Relaxed structures: P21212 Pd7Se4(110) on P213 CoSi(111)

2 cells of Pd7Se4(110) on 4 of CoSi(111), with [001] along [1-21]; the film is strained by +0.8% and −0.5% in the plane and −0.3% along its normal. The learned potential PET-MAD placed the film on the substrate, for up to three pairs of terminations. DFT then relaxed up to 6 Å on each side of the interface, with the rest of the substrate held and the rest of the film rigid, and the same atoms of each slab alone.

The interface (80 Co, 56 Pd, 32 Se and 80 Si atoms), relaxed in r2SCAN+rVV10:
248
Lattice="0 10.7187 0 -12.3769 0 0 0 0 38.4" pbc="T T F"
Co -9.282 1.788 7.466
Co -3.093 1.788 7.466
Co -6.188 7.147 7.466
Co 0.001 7.147 7.466
Si -7.188 2.28 7.973
Si -1 2.28 7.973
Si -10.754 3.354 7.979
Si -4.565 3.354 7.979
Si -6.808 5.091 7.976
Si -0.619 5.091 7.976
Si -10.283 7.64 7.973
Si -4.094 7.64 7.973
Si -7.66 8.713 7.979
Si -1.471 8.713 7.979
Si -9.902 10.45 7.976
Si -3.713 10.45 7.976
Co -7.739 0.104 8.787
Co -1.551 0.104 8.787
Co -11.513 1.293 8.787
Co -5.325 1.293 8.787
Co -8.593 3.968 8.786
Co -2.405 3.968 8.786
Co -10.833 5.463 8.787
Co -4.645 5.463 8.787
Co -8.419 6.652 8.787
Co -2.231 6.652 8.787
Co -11.687 9.327 8.786
Co -5.499 9.327 8.786
Si -9.282 1.788 9.594
Si -3.094 1.788 9.594
Si -6.188 7.147 9.594
Si 0.001 7.147 9.594
Co -6.188 3.572 9.83
Co 0 3.572 9.83
Co -9.282 8.931 9.83
Co -3.094 8.931 9.83
Si -6.772 1.447 10.499
Si -0.583 1.447 10.499
Si -10.243 4.132 10.499
Si -4.055 4.132 10.499
Si -7.737 5.142 10.499
Si -1.548 5.142 10.499
Si -9.866 6.807 10.499
Si -3.678 6.807 10.499
Si -7.149 9.491 10.499
Si -0.96 9.491 10.499
Si -10.831 10.501 10.499
Si -4.643 10.501 10.499
Co -8.633 0.376 11.297
Co -2.445 0.376 11.297
Co -10.829 1.929 11.297
Co -4.641 1.929 11.297
Co -8.386 3.054 11.297
Co -2.198 3.054 11.297
Co -11.728 5.735 11.297
Co -5.539 5.735 11.297
Co -7.735 7.288 11.297
Co -1.546 7.288 11.297
Co -11.48 8.413 11.297
Co -5.292 8.413 11.297
Si -6.189 3.573 12.086
Si -0.001 3.573 12.086
Si -9.283 8.933 12.086
Si -3.095 8.933 12.086
Co -6.188 0 12.343
Co 0.001 0 12.343
Co -9.282 5.359 12.343
Co -3.094 5.359 12.343
Si -10.25 0.558 13.033
Si -4.062 0.558 13.033
Si -7.736 1.563 13.033
Si -1.547 1.563 13.033
Si -9.862 3.238 13.033
Si -3.674 3.238 13.033
Si -7.156 5.918 13.033
Si -0.967 5.918 13.033
Si -10.83 6.922 13.033
Si -4.641 6.922 13.033
Si -6.768 8.597 13.033
Si -0.58 8.597 13.033
Co -11.732 2.159 13.796
Co -5.544 2.159 13.796
Co -7.736 3.722 13.796
Co -1.547 3.722 13.796
Co -11.474 4.838 13.796
Co -5.286 4.838 13.796
Co -8.638 7.518 13.796
Co -2.45 7.518 13.796
Co -10.83 9.081 13.796
Co -4.641 9.081 13.796
Co -8.38 10.197 13.796
Co -2.192 10.197 13.796
Si -6.176 0.003 14.622
Si -9.286 5.37 14.613
Si -3.098 5.359 14.622
Si -12.373 10.715 14.632
Co -9.289 1.783 14.846
Co -3.098 1.78 14.868
Co -0.001 7.146 14.862
Co -6.177 7.151 14.857
Si -10.829 3.348 15.537
Si -6.758 5.031 15.542
Si -0.587 5.026 15.544
Si -10.253 7.708 15.547
Si -7.717 8.716 15.538
Si -7.161 2.335 15.556
Si -0.981 2.319 15.554
Si -4.641 3.339 15.556
Si -4.05 7.703 15.554
Si -1.536 8.706 15.55
Si -9.873 10.393 15.563
Si -3.674 10.394 15.561
Co -7.727 0.141 16.305
Co -11.496 1.263 16.349
Co -2.457 3.934 16.317
Co -8.636 3.959 16.288
Co -10.828 5.509 16.329
Co -8.366 6.64 16.325
Co -5.519 9.315 16.35
Co -1.545 0.121 16.354
Co -5.291 1.26 16.355
Co -4.626 5.493 16.351
Co -2.189 6.623 16.351
Co -11.73 9.308 16.367
Si -9.335 1.796 17.119
Si -6.16 7.147 17.132
Si -0.019 7.147 17.149
Si -3.118 1.77 17.181
Co -12.373 3.566 17.289
Co -6.195 3.585 17.326
Co -9.272 8.943 17.309
Co -3.07 8.942 17.334
Si -7.671 5.176 18.018
Si -6.826 1.484 18.108
Si -10.294 4.099 18.082
Si -4.09 4.053 18.114
Si -1.512 5.093 18.053
Si -3.68 6.819 18.08
Si -9.845 6.872 18.052
Si -0.946 9.449 18.131
Si -7.151 9.477 18.067
Si -0.593 1.476 18.163
Si -10.825 10.491 18.183
Si -4.611 10.482 18.162
Co -8.686 0.353 18.727
Co -8.386 3.119 18.674
Co -2.411 0.335 18.818
Co -2.166 3.068 18.796
Co -11.733 5.743 18.79
Co -7.689 7.392 18.811
Co -5.223 8.356 18.834
Co -10.898 1.913 18.894
Co -4.743 1.923 18.873
Co -5.488 5.727 18.868
Co -11.451 8.394 18.872
Co -1.596 7.124 18.977
Si -0.049 3.662 19.564
Si -3.022 8.821 19.586
Si -9.234 9.056 19.621
Si -6.368 3.483 19.704
Pd -6.312 10.636 20
Pd -7.621 5.313 20.399
Pd -9.804 6.792 20.442
Pd -4.114 3.912 20.545
Pd -10.26 4.004 20.523
Pd -0.873 9.303 20.618
Pd -8.45 1.773 20.756
Se -12.223 7.015 20.777
Se -5.87 7.145 20.796
Se -2.533 5.707 20.966
Se -2.578 0.248 21.131
Se -11.662 1.872 21.315
Pd -7.725 8.614 21.437
Pd -4.4 9.108 21.359
Se -5.368 1.784 21.505
Pd -1.251 3.615 21.467
Pd -10.556 9.123 21.563
Pd -6.982 3.53 22.207
Se -8.814 0.007 22.323
Se -9.038 5.122 22.51
Pd -5.08 5.524 22.627
Pd -3.161 2.04 22.72
Pd -11.818 5.364 22.749
Pd -2.945 7.257 22.754
Pd -12.119 0.032 22.888
Pd -5.162 0.121 23.263
Pd -9.996 1.843 23.464
Pd -9.825 7.205 23.556
Se -4.111 3.809 24.095
Se -7.498 8.134 24.212
Se -3.959 8.955 24.162
Pd -1.398 3.721 24.321
Se -1.255 6.311 24.301
Pd -7.614 0.08 24.433
Se -1.429 1.137 24.36
Se -7.645 2.631 24.414
Pd -7.486 5.546 24.367
Pd -1.39 8.996 24.383
Se -11.254 9.021 24.535
Se -11.265 3.666 24.566
Pd -5.297 7.206 25.143
Pd -5.35 1.967 25.234
Pd -10.124 0.138 25.738
Pd -3.256 0.067 25.679
Pd -3.256 5.426 25.679
Pd -10.124 5.497 25.738
Pd -12.19 1.929 26.103
Pd -12.19 7.289 26.103
Se -6.386 0.23 26.641
Pd -8.049 3.78 26.598
Se -6.386 5.59 26.641
Pd -8.049 9.139 26.598
Se -3.297 1.953 27.226
Pd -4.911 3.768 27.198
Pd -1.69 3.759 27.183
Se -3.297 7.312 27.226
Pd -4.911 9.127 27.198
Pd -1.69 9.118 27.183
Se -9.482 1.913 27.256
Se -9.482 7.273 27.256
Se -0.314 0.258 27.809
Pd -11.027 3.751 27.849
Se -0.314 5.617 27.809
Pd -11.027 9.111 27.849
Pd -6.863 1.956 28.346
Pd -6.863 7.315 28.346
Pd -8.894 0.003 28.673
Pd -8.894 5.362 28.673
Pd -3.233 0.074 28.808
Pd -3.233 5.434 28.808
Pd -1.356 2.031 29.278
Pd -1.356 7.391 29.278
Pd -11.44 0.309 29.94
Pd -11.44 5.668 29.94
Se -5.143 1.163 30.035
Pd -5.178 3.64 30.021
Se -7.75 3.663 30.01
Se -5.143 6.523 30.035
Se -7.75 9.022 30.01
Pd -5.178 8.999 30.021
Se -11.542 2.93 30.164
Se -11.542 8.29 30.164
Se -2.74 3.712 30.431
Se -2.74 9.071 30.431
Pd -9.332 1.94 30.54
Pd -9.332 7.299 30.54
Pd -7.193 0.41 31.014
Pd -7.193 5.769 31.014

The strained slab of P21212 Pd7Se4(110) alone (56 Pd and 32 Se atoms), relaxed in r2SCAN+rVV10:
88
Lattice="0 10.7187 0 -12.3769 0 0 0 0 24" pbc="T T F"
Pd -6.544 4.84 6.816
Se -5.862 1.375 6.907
Pd -4.226 3.31 6.866
Se -2.557 0.354 7.012
Se -5.489 7.214 7.005
Se -12.012 1.688 7.232
Pd -9.968 6.244 7.22
Pd -4.032 9.153 7.218
Pd -8.114 2.349 7.324
Se -2.784 5.229 7.316
Se -12.122 7.325 7.356
Pd -6.74 9.62 7.453
Pd -1.226 9.193 7.634
Pd -1.088 3.584 7.726
Pd -10.625 3.544 7.806
Pd -10.303 8.955 7.801
Se -8.492 4.682 8.127
Se -8.783 0.058 8.195
Pd -7.512 7.142 8.281
Pd -2.953 1.952 8.792
Pd -2.88 7.327 8.797
Pd -5.947 2.958 8.887
Pd -4.861 5.577 8.924
Pd -11.882 0.045 9.033
Pd -5.011 0.24 9.022
Pd -11.894 5.594 9.118
Pd -9.86 1.751 9.685
Pd -9.749 7.267 9.876
Se -3.982 9.055 10.227
Se -3.932 3.677 10.283
Pd -7.498 5.214 10.346
Pd -7.57 0.058 10.42
Se -7.533 8.264 10.45
Se -1.347 1.002 10.49
Pd -1.329 3.7 10.508
Se -1.375 6.385 10.521
Pd -1.402 9.073 10.518
Se -7.643 2.64 10.609
Se -11.189 3.658 10.68
Se -11.255 9.043 10.739
Pd -5.353 7.241 11.259
Pd -5.274 1.873 11.373
Pd -3.272 0.07 11.83
Pd -3.272 5.43 11.83
Pd -10.139 0.141 11.889
Pd -10.139 5.5 11.889
Pd -12.206 1.933 12.254
Pd -12.206 7.292 12.254
Pd -8.064 3.783 12.749
Pd -8.064 9.143 12.749
Se -6.402 0.234 12.792
Se -6.402 5.593 12.792
Pd -4.926 3.771 13.349
Pd -1.705 3.762 13.334
Pd -4.926 9.13 13.349
Pd -1.705 9.121 13.334
Se -9.497 1.917 13.406
Se -3.313 1.956 13.377
Se -9.497 7.276 13.406
Se -3.313 7.316 13.377
Se -0.329 0.261 13.959
Pd -11.043 3.755 14
Se -0.329 5.621 13.959
Pd -11.043 9.114 14
Pd -6.878 1.959 14.497
Pd -6.878 7.318 14.497
Pd -8.909 0.006 14.824
Pd -8.909 5.365 14.824
Pd -3.248 0.078 14.959
Pd -3.248 5.437 14.959
Pd -1.371 2.035 15.429
Pd -1.371 7.394 15.429
Pd -11.455 0.312 16.091
Pd -11.455 5.672 16.091
Se -5.158 1.167 16.186
Pd -5.193 3.643 16.172
Se -7.765 3.666 16.161
Se -5.158 6.526 16.186
Se -7.765 9.026 16.161
Pd -5.193 9.003 16.172
Se -11.557 2.933 16.314
Se -11.557 8.293 16.314
Se -2.755 3.715 16.582
Se -2.755 9.074 16.582
Pd -9.347 1.943 16.691
Pd -9.347 7.302 16.691
Pd -7.208 0.413 17.165
Pd -7.208 5.772 17.165

The interface (80 Co, 56 Pd, 32 Se and 80 Si atoms), relaxed in r2SCAN+rVV10:
248
Lattice="0 10.7187 0 -12.3769 0 0 0 0 38.4" pbc="T T F"
Co -9.282 1.788 7.64
Co -3.093 1.788 7.64
Co -6.188 7.147 7.64
Co 0.001 7.147 7.64
Si -7.188 2.28 8.147
Si -1 2.28 8.147
Si -10.283 7.64 8.147
Si -4.094 7.64 8.147
Si -10.754 3.354 8.153
Si -4.565 3.354 8.153
Si -6.808 5.091 8.15
Si -0.619 5.091 8.15
Si -7.66 8.713 8.153
Si -1.471 8.713 8.153
Si -9.902 10.45 8.15
Si -3.713 10.45 8.15
Co -7.739 0.104 8.961
Co -1.551 0.104 8.961
Co -11.513 1.293 8.961
Co -5.325 1.293 8.961
Co -8.593 3.968 8.96
Co -2.405 3.968 8.96
Co -10.833 5.463 8.961
Co -4.645 5.463 8.961
Co -8.419 6.652 8.961
Co -2.231 6.652 8.961
Co -11.687 9.327 8.96
Co -5.499 9.327 8.96
Si -9.282 1.788 9.768
Si -3.094 1.788 9.768
Si -6.188 7.147 9.768
Si 0.001 7.147 9.768
Co -6.188 3.572 10.004
Co 0 3.572 10.004
Co -9.282 8.931 10.004
Co -3.094 8.931 10.004
Si -6.772 1.447 10.674
Si -0.583 1.447 10.674
Si -10.243 4.132 10.673
Si -4.055 4.132 10.673
Si -7.737 5.142 10.673
Si -1.548 5.142 10.673
Si -9.866 6.807 10.674
Si -3.678 6.807 10.674
Si -7.149 9.491 10.673
Si -0.96 9.491 10.673
Si -10.831 10.501 10.673
Si -4.643 10.501 10.673
Co -8.633 0.376 11.472
Co -2.445 0.376 11.472
Co -10.829 1.929 11.471
Co -4.641 1.929 11.471
Co -8.386 3.054 11.471
Co -2.198 3.054 11.471
Co -11.728 5.735 11.472
Co -5.539 5.735 11.472
Co -7.735 7.288 11.471
Co -1.546 7.288 11.471
Co -11.48 8.413 11.471
Co -5.292 8.413 11.471
Si -6.189 3.573 12.26
Si -0.001 3.573 12.26
Si -9.283 8.933 12.26
Si -3.095 8.933 12.26
Co -6.188 0 12.517
Co 0.001 0 12.517
Co -9.282 5.359 12.517
Co -3.094 5.359 12.517
Si -10.25 0.558 13.207
Si -4.062 0.558 13.207
Si -7.736 1.563 13.207
Si -1.547 1.563 13.207
Si -9.862 3.238 13.207
Si -3.674 3.238 13.207
Si -7.156 5.918 13.207
Si -0.967 5.918 13.207
Si -10.83 6.922 13.207
Si -4.641 6.922 13.207
Si -6.768 8.597 13.207
Si -0.58 8.597 13.207
Co -11.732 2.159 13.97
Co -5.544 2.159 13.97
Co -7.736 3.722 13.97
Co -1.547 3.722 13.97
Co -11.474 4.838 13.97
Co -5.286 4.838 13.97
Co -8.638 7.518 13.97
Co -2.45 7.518 13.97
Co -10.83 9.081 13.97
Co -4.641 9.081 13.97
Co -8.38 10.197 13.97
Co -2.192 10.197 13.97
Si -6.185 0.003 14.799
Si -9.282 5.361 14.795
Si -3.09 5.358 14.805
Si -0.008 10.71 14.789
Co -9.279 1.788 15.013
Co -3.099 1.786 15.034
Co -6.186 7.146 15.019
Co -0.004 7.138 15.042
Si -7.156 2.348 15.73
Si -0.978 2.337 15.725
Si -4.635 3.349 15.736
Si -10.821 3.353 15.715
Si -6.765 5.025 15.732
Si -0.585 5.028 15.73
Si -10.261 7.687 15.724
Si -4.059 7.705 15.738
Si -7.726 8.708 15.717
Si -1.546 8.698 15.749
Si -9.864 10.384 15.71
Si -3.678 10.387 15.736
Co -7.725 0.143 16.51
Co -1.556 0.124 16.497
Co -11.471 1.26 16.471
Co -5.303 1.274 16.52
Co -8.636 3.955 16.507
Co -2.439 3.952 16.533
Co -10.824 5.497 16.516
Co -4.629 5.492 16.51
Co -8.398 6.622 16.514
Co -2.197 6.623 16.528
Co -11.737 9.296 16.49
Co -5.539 9.324 16.529
Si -9.277 1.789 17.268
Si -3.116 1.798 17.317
Si -0.016 7.135 17.347
Si -6.184 7.155 17.269
Co -12.361 3.569 17.475
Co -6.197 3.572 17.529
Co -9.266 8.928 17.457
Co -3.113 8.94 17.544
Si -0.557 1.438 18.219
Si -10.826 10.475 18.208
Si -6.784 1.469 18.304
Si -10.26 4.114 18.281
Si -4.075 4.093 18.326
Si -7.756 5.139 18.272
Si -1.498 5.135 18.32
Si -9.88 6.817 18.311
Si -3.684 6.82 18.28
Si -7.16 9.49 18.286
Si -4.614 10.52 18.307
Si -0.996 9.477 18.361
Co -10.835 1.931 18.944
Co -5.593 5.744 18.948
Co -8.679 0.381 18.977
Co -2.386 0.425 18.968
Co -4.665 1.946 19.03
Co -8.405 3.003 19.01
Co -2.132 3.018 19.006
Co -11.749 5.71 19.013
Co -7.696 7.322 18.988
Co -1.589 7.332 19.047
Co -11.444 8.409 18.967
Co -5.242 8.393 19.005
Si -12.371 3.48 19.737
Si -9.272 8.865 19.697
Si -6.326 3.67 19.803
Si -3.141 9.057 19.897
Pd -9.263 5.297 20.206
Pd -3.08 5.307 20.163
Pd -6.236 10.698 20.201
Pd -10.646 10.444 20.626
Se -6.128 7.108 20.718
Se -9.328 1.798 20.814
Se -1.913 2.039 21.079
Pd -3.616 0.266 21.173
Pd -12.128 7.277 21.228
Se -2.276 7.324 21.421
Pd -7.795 8.826 21.45
Se -5.173 2.365 21.527
Pd -11.771 2.029 21.552
Se -11.746 4.788 21.604
Pd -5.517 4.982 21.602
Pd -7.71 3.259 21.761
Pd -4.833 8.754 21.877
Se -9.621 7.213 22.043
Se -12.172 9.539 22.143
Pd -3.194 3.697 22.445
Pd -8.239 0.482 22.645
Pd -1.545 0.186 23.034
Pd -1.318 5.625 22.991
Pd -8.213 5.581 23.07
Pd -10.179 3.667 23.293
Pd -10.142 9.164 23.483
Se -4.396 10.552 23.686
Pd -6.185 7.282 23.797
Pd -6.058 1.64 23.875
Se -4.521 5.418 23.899
Se -7.677 9.242 24.26
Pd -12.166 1.93 24.423
Se -7.468 3.64 24.4
Se -1.478 3.639 24.431
Pd -3.08 7.261 24.391
Pd -3.125 1.837 24.486
Pd -12.072 7.229 24.515
Se -1.435 8.963 24.621
Pd -8.995 1.858 24.984
Se -10.734 0.134 25.114
Se -10.667 5.335 25.073
Pd -9.005 7.217 25.083
Pd -4.92 8.984 25.509
Pd -4.974 3.67 25.555
Pd -6.963 0.189 25.952
Pd -1.374 0.207 26.024
Pd -6.963 5.548 25.952
Pd -1.374 5.567 26.024
Pd -11.742 3.678 26.535
Pd -11.742 9.038 26.535
Se -5.856 1.991 27.112
Se -5.856 7.35 27.112
Pd -9.496 0.123 27.293
Pd -3.317 1.954 27.262
Se -9.504 2.801 27.298
Se -3.397 4.688 27.259
Pd -9.496 5.482 27.293
Pd -3.317 7.313 27.262
Se -9.504 8.16 27.298
Se -3.397 10.047 27.259
Se -0.733 1.95 27.645
Se -0.733 7.309 27.645
Pd -7.249 3.803 28.072
Pd -7.249 9.162 28.072
Pd -11.962 0.018 28.741
Pd -5.228 0.17 28.746
Pd -11.962 5.378 28.741
Pd -5.228 5.53 28.746
Pd -1.833 3.837 28.942
Pd -1.833 9.196 28.942
Se -8.173 0.279 29.473
Pd -10.063 1.85 29.537
Se -8.173 5.638 29.473
Pd -10.063 7.209 29.537
Pd -6.642 2.082 30.073
Pd -3.655 2.053 30.075
Pd -6.642 7.441 30.073
Pd -3.655 7.412 30.075
Pd -0.436 2.022 30.368
Pd -0.436 7.382 30.368
Se -11.162 3.853 30.475
Se -11.162 9.212 30.475
Se -2.097 0.299 30.559
Se -5.17 3.889 30.581
Se -2.097 5.659 30.559
Se -5.17 9.248 30.581
Pd -8.672 3.763 30.836
Pd -8.672 9.122 30.836

The strained slab of P21212 Pd7Se4(110) alone (56 Pd and 32 Se atoms), relaxed in r2SCAN+rVV10:
88
Lattice="0 10.7187 0 -12.3769 0 0 0 0 24" pbc="T T F"
Se -4.851 8.489 6.832
Se -4.913 4.501 6.92
Pd -9.393 4.607 7.048
Se -8.722 6.962 7.152
Se -1.911 2.147 7.406
Pd -6.335 6.528 7.413
Pd -9.21 9.262 7.481
Pd -6.6 1.073 7.568
Se -1.494 7.566 7.576
Pd -3.708 6.505 7.812
Se -9.033 2.156 7.856
Se -11.71 4.51 7.941
Se -11.59 10.252 7.927
Pd -11.62 1.978 8.03
Pd -6.922 3.707 7.97
Pd -3.987 1.129 8.162
Pd -10.903 6.867 8.33
Pd -6.545 9.204 8.348
Pd -3.198 9.102 8.622
Pd -3.295 3.84 8.719
Pd -1.335 0.383 9.032
Pd -1.197 5.732 9.1
Pd -8.252 5.756 9.285
Pd -8.402 0.311 9.379
Pd -10.1 3.726 9.702
Pd -10.434 9.198 9.815
Se -4.526 0.044 10.243
Pd -6.144 1.858 10.171
Pd -6.114 7.155 10.227
Se -4.425 5.418 10.307
Se -7.607 3.794 10.722
Se -1.468 3.786 10.663
Se -7.618 9.088 10.721
Se -1.423 9.156 10.664
Pd -3.022 1.863 10.76
Pd -12.214 1.989 10.817
Pd -12.196 7.294 10.85
Pd -2.956 7.255 10.754
Pd -9.118 7.266 11.336
Pd -9.026 1.901 11.434
Se -10.751 5.412 11.429
Se -10.796 0.159 11.518
Pd -4.93 3.645 11.903
Pd -4.943 8.995 11.89
Pd -6.974 0.193 12.297
Pd -6.974 5.552 12.297
Pd -1.384 0.211 12.369
Pd -1.384 5.571 12.369
Pd -11.752 3.682 12.88
Pd -11.752 9.042 12.88
Se -5.867 1.995 13.456
Se -5.867 7.354 13.456
Pd -9.507 0.127 13.638
Pd -3.328 1.958 13.607
Se -9.515 2.805 13.643
Se -3.408 4.692 13.603
Pd -9.507 5.487 13.638
Pd -3.328 7.317 13.607
Se -9.515 8.165 13.643
Se -3.408 10.052 13.603
Se -0.744 1.954 13.99
Se -0.744 7.314 13.99
Pd -7.259 3.807 14.417
Pd -7.259 9.166 14.417
Pd -11.972 0.023 15.085
Pd -5.238 0.174 15.09
Pd -11.972 5.382 15.085
Pd -5.238 5.534 15.09
Pd -1.844 3.841 15.286
Pd -1.844 9.2 15.286
Se -8.184 0.283 15.817
Se -8.184 5.642 15.817
Pd -10.074 1.854 15.882
Pd -10.074 7.213 15.882
Pd -6.653 2.086 16.418
Pd -3.666 2.057 16.42
Pd -6.653 7.445 16.418
Pd -3.666 7.416 16.42
Pd -0.447 2.027 16.712
Pd -0.447 7.386 16.712
Se -11.172 3.857 16.82
Se -11.172 9.216 16.82
Se -2.108 0.303 16.904
Se -5.18 3.893 16.925
Se -2.108 5.663 16.904
Se -5.18 9.252 16.925
Pd -8.683 3.767 17.18
Pd -8.683 9.126 17.18

The interface (80 Co, 56 Pd, 32 Se and 80 Si atoms), relaxed in r2SCAN+rVV10:
248
Lattice="0 10.7187 0 -12.3769 0 0 0 0 38.4" pbc="T T F"
Si -9.287 1.792 7.553
Si -3.098 1.792 7.553
Si -6.193 7.152 7.553
Si -0.004 7.152 7.553
Co -12.375 3.572 8.025
Co -6.187 3.572 8.025
Co -9.281 8.932 8.025
Co -3.093 8.932 8.025
Si -6.754 1.494 8.506
Si -0.565 1.494 8.506
Si -10.29 4.126 8.502
Si -4.102 4.126 8.502
Si -7.705 5.104 8.507
Si -1.516 5.104 8.507
Si -9.848 6.853 8.506
Si -3.659 6.853 8.506
Si -7.196 9.485 8.502
Si -1.008 9.485 8.502
Si -10.799 10.464 8.507
Si -4.61 10.464 8.507
Co -8.596 0.431 9.305
Co -2.407 0.431 9.305
Co -10.8 1.873 9.306
Co -4.612 1.873 9.306
Co -8.45 3.06 9.305
Co -2.261 3.06 9.305
Co -11.69 5.79 9.305
Co -5.502 5.79 9.305
Co -7.706 7.232 9.306
Co -1.518 7.232 9.306
Co -11.544 8.42 9.305
Co -5.355 8.42 9.305
Si -6.188 3.574 10.152
Si 0 3.574 10.152
Si -9.282 8.933 10.152
Si -3.094 8.933 10.152
Co -12.375 0 10.375
Co -6.187 0 10.375
Co -9.281 5.359 10.375
Co -3.093 5.359 10.375
Si -10.25 0.552 11.072
Si -4.061 0.552 11.072
Si -7.728 1.566 11.071
Si -1.54 1.566 11.071
Si -9.869 3.244 11.071
Si -3.681 3.244 11.071
Si -7.156 5.911 11.072
Si -0.967 5.911 11.072
Si -10.822 6.926 11.071
Si -4.634 6.926 11.071
Si -6.775 8.603 11.071
Si -0.587 8.603 11.071
Co -11.726 2.162 11.844
Co -5.537 2.162 11.844
Co -7.736 3.713 11.843
Co -1.548 3.713 11.843
Co -11.482 4.842 11.844
Co -5.293 4.842 11.844
Co -8.632 7.521 11.844
Co -2.443 7.521 11.844
Co -10.831 9.072 11.843
Co -4.642 9.072 11.843
Co -8.387 10.201 11.844
Co -2.199 10.201 11.844
Si -6.189 0 12.646
Si -0.001 0 12.646
Si -9.283 5.36 12.646
Si -3.095 5.36 12.646
Co -9.283 1.786 12.88
Co -3.094 1.786 12.88
Co -6.188 7.146 12.88
Co 0 7.146 12.88
Si -7.156 2.345 13.59
Si -0.967 2.345 13.59
Si -10.83 3.349 13.59
Si -4.641 3.349 13.59
Si -6.768 5.025 13.59
Si -0.58 5.025 13.59
Si -10.25 7.704 13.59
Si -4.062 7.704 13.59
Si -7.736 8.708 13.59
Si -1.547 8.708 13.59
Si -9.862 10.384 13.59
Si -3.674 10.384 13.59
Co -8.645 3.938 14.34
Co -7.739 0.146 14.358
Co -1.553 0.152 14.354
Co -11.473 1.268 14.357
Co -5.283 1.265 14.355
Co -2.449 3.944 14.369
Co -10.84 5.513 14.353
Co -4.64 5.512 14.359
Co -8.376 6.63 14.352
Co -2.19 6.626 14.364
Co -11.731 9.302 14.358
Co -5.543 9.303 14.357
Si -9.29 1.769 15.171
Si -3.095 1.793 15.18
Si -6.186 7.155 15.174
Si -0.006 7.151 15.179
Co -6.183 3.575 15.361
Co -0.006 3.569 15.399
Co -9.284 8.936 15.408
Co -3.094 8.933 15.389
Si -6.765 1.441 16.112
Si -0.581 1.458 16.121
Si -10.27 4.122 16.108
Si -4.061 4.137 16.125
Si -7.739 5.138 16.084
Si -1.551 5.135 16.139
Si -9.865 6.822 16.109
Si -3.666 6.814 16.132
Si -7.158 9.495 16.124
Si -0.971 9.504 16.123
Si -10.829 10.489 16.134
Si -4.649 10.488 16.127
Co -8.396 3.057 16.825
Co -8.631 0.38 16.902
Co -2.447 0.413 16.886
Co -10.823 1.915 16.897
Co -4.634 1.918 16.883
Co -2.214 3.068 16.925
Co -11.721 5.736 16.878
Co -5.531 5.743 16.876
Co -7.74 7.29 16.876
Co -1.543 7.272 16.902
Co -11.481 8.41 16.882
Co -5.313 8.406 16.9
Si -6.196 3.558 17.593
Si -3.105 8.937 17.64
Si -0.036 3.573 17.676
Si -9.245 8.95 17.717
Co -0.014 0.024 17.848
Co -6.198 0.001 17.892
Co -9.282 5.332 17.875
Co -3.103 5.362 17.956
Si -9.799 3.272 18.648
Si -7.232 5.866 18.592
Si -4.16 0.551 18.718
Si -7.699 1.536 18.679
Si -3.701 3.296 18.69
Si -1.025 5.903 18.75
Si -10.74 6.858 18.652
Si -4.632 6.89 18.68
Si -6.808 8.696 18.736
Si -0.542 8.655 18.679
Si -10.345 0.54 18.76
Si -1.481 1.539 18.796
Co -7.707 3.642 19.239
Co -5.575 2.271 19.325
Co -11.501 4.796 19.276
Co -5.461 4.774 19.325
Co -10.768 8.992 19.34
Co -4.595 9.041 19.345
Co -2.227 10.205 19.263
Co -11.66 2.309 19.367
Co -1.597 3.709 19.407
Co -8.616 7.469 19.37
Co -2.411 7.636 19.352
Co -8.438 10.321 19.442
Pd -12.26 0.082 20.42
Pd -6.285 7.018 20.548
Pd -12.208 7.089 20.534
Pd -5.994 0.134 20.598
Pd -3.256 1.749 20.575
Pd -3.785 5.906 20.732
Se -3 9.221 21.098
Se -6.151 3.561 21.206
Se -11.102 3.67 21.263
Se -8.477 0.778 21.592
Pd -0.843 2.236 21.613
Se -2.169 4.374 21.622
Se -8.643 6.2 21.565
Se -10.946 9.044 21.622
Pd -8.638 3.485 21.659
Pd -8.473 8.82 21.683
Pd -1.976 7.309 22.068
Se -6.006 8.883 22.155
Pd -1.145 10.011 22.637
Pd -10.599 1.596 22.741
Pd -5.056 1.857 22.703
Pd -0.134 5.25 22.681
Pd -10.465 7.095 23.006
Pd -4.813 6.977 23.059
Pd -6.915 5.182 23.198
Pd -6.976 10.651 23.505
Pd -2.816 3.144 23.801
Se -1.103 1.411 23.943
Pd -3.018 8.806 24.132
Se -1.189 7.03 24.295
Se -4.451 0.071 24.372
Pd -12.044 3.247 24.543
Pd -8.9 3.4 24.501
Se -4.188 5.116 24.465
Se -10.542 5.153 24.498
Se -10.364 10.559 24.488
Pd -8.768 8.706 24.552
Pd -11.987 8.787 24.59
Pd -5.733 3.344 25.031
Se -7.363 6.78 25.092
Pd -5.752 8.707 25.087
Se -7.471 1.607 25.195
Pd -1.631 5.038 25.616
Pd -1.588 10.463 25.658
Pd -3.627 1.622 26.033
Pd -3.627 6.981 26.033
Pd -10.415 1.64 26.105
Pd -10.415 7 26.105
Pd -8.406 5.111 26.616
Pd -8.406 10.471 26.616
Se -2.52 3.424 27.193
Se -2.52 8.784 27.193
Se -0.061 0.762 27.34
Pd -12.358 3.387 27.343
Se -0.061 6.121 27.34
Pd -12.358 8.747 27.343
Pd -6.161 1.556 27.374
Se -6.168 4.234 27.379
Pd -6.161 6.916 27.374
Se -6.168 9.594 27.379
Se -9.774 3.383 27.726
Se -9.774 8.743 27.726
Pd -3.913 5.236 28.153
Pd -3.913 10.595 28.153
Pd -8.626 1.452 28.822
Pd -1.892 1.603 28.827
Pd -8.626 6.811 28.822
Pd -1.892 6.963 28.827
Pd -10.874 5.27 29.023
Pd -10.874 10.629 29.023
Se -4.837 1.712 29.553
Pd -6.727 3.283 29.618
Se -4.837 7.071 29.553
Pd -6.727 8.642 29.618
Pd -3.307 3.515 30.154
Pd -0.32 3.486 30.156
Pd -0.32 8.845 30.156
Pd -3.307 8.874 30.154
Pd -9.477 3.456 30.449
Pd -9.477 8.815 30.449
Se -11.138 1.732 30.64
Se -7.826 5.286 30.556
Se -11.138 7.092 30.64
Se -7.826 10.646 30.556
Se -1.834 5.322 30.661
Se -1.834 10.681 30.661
Pd -5.336 5.196 30.917
Pd -5.336 10.555 30.917
